Relaxed point defects in MgAl2N2 (R-3m)

Each is one defect in a periodic cell, named by the atoms that it adds and removes. Nearby atoms may have rearranged, and its site needn't be the most stable one. Unless it was free, the lattice is the bulk crystal's, which may come from another functional.

One N vacancy (Al32Mg16N31), relaxed in r2SCAN:
79
Lattice="6.0205 -3.4759 -7.1712 0 6.9519 -7.1712 0 0 21.5136" pbc="T T T"
Al 4.471 2.581 -9.5
N 4.526 0.884 -8.558
N 3.028 3.478 -8.558
Mg 3.013 1.739 -7.166
N 4.519 2.609 -5.781
Al 4.507 0.866 -4.883
Al 3.003 3.47 -4.883
Al 3.013 -1.739 -2.279
Al 1.503 0.868 -2.283
Al 4.519 0.876 -2.278
Al 0 3.479 -2.279
Al 3.018 3.475 -2.278
N 1.509 -0.871 -1.39
N 4.523 -0.886 -1.387
N 0 1.743 -1.39
N 3.01 1.738 -1.388
N 1.494 4.36 -1.387
Mg 4.468 -2.579 0.04
Mg 3.008 0.007 0.001
Mg 1.51 2.601 0.001
Mg 4.518 2.608 0.006
Mg 0 5.159 0.04
N 3.01 -1.738 1.396
N 1.503 0.868 1.402
N 4.513 0.869 1.394
N 0 3.475 1.396
N 3.009 3.474 1.394
Al 1.508 -0.871 2.259
Al 4.517 -0.86 2.288
Al 0 1.741 2.259
Al 3.013 1.74 2.28
Al 1.513 4.342 2.288
Al 1.55 -0.895 4.843
Al 0 1.789 4.843
Al 4.52 -0.875 4.893
Al 3.008 1.737 4.892
Al 1.502 4.352 4.893
N 4.515 -2.607 5.781
N 2.992 0.002 5.785
N 1.498 2.59 5.785
N 4.511 2.605 5.781
N 0 5.213 5.781
Mg 3.008 -1.736 7.177
Mg 1.553 0.897 7.211
Mg 4.523 0.868 7.172
Mg 0 3.473 7.177
Mg 3.013 3.483 7.172
N 1.501 -0.867 8.561
N 4.516 -0.867 8.566
N 0 1.733 8.561
N 3.011 1.738 8.568
N 1.508 4.345 8.566
Al 0 0 9.446
Al 4.513 2.605 9.43
Al 4.516 -2.607 9.453
Al 3.017 -0.005 9.46
Al 1.504 2.616 9.46
Al 0 5.214 9.453
Al 4.517 -2.608 12.06
Al 0 0 12.067
Al 3.003 0 12.064
Al 1.501 2.601 12.064
Al 0 5.216 12.06
N 3.011 -1.738 12.954
N 1.505 0.869 12.952
N 0 3.477 12.954
Mg 1.502 -0.867 14.348
Mg 4.511 -0.875 14.343
Mg 0 1.735 14.348
Mg 1.498 4.344 14.343
N 4.518 -2.608 15.745
N 0 0 15.736
N 3.012 -0.002 15.737
N 1.504 2.609 15.737
N 0 5.217 15.745
Al 3.007 -1.736 16.622
Al 1.505 0.869 16.624
Al 0 3.472 16.622
Mg 0 0 21.504
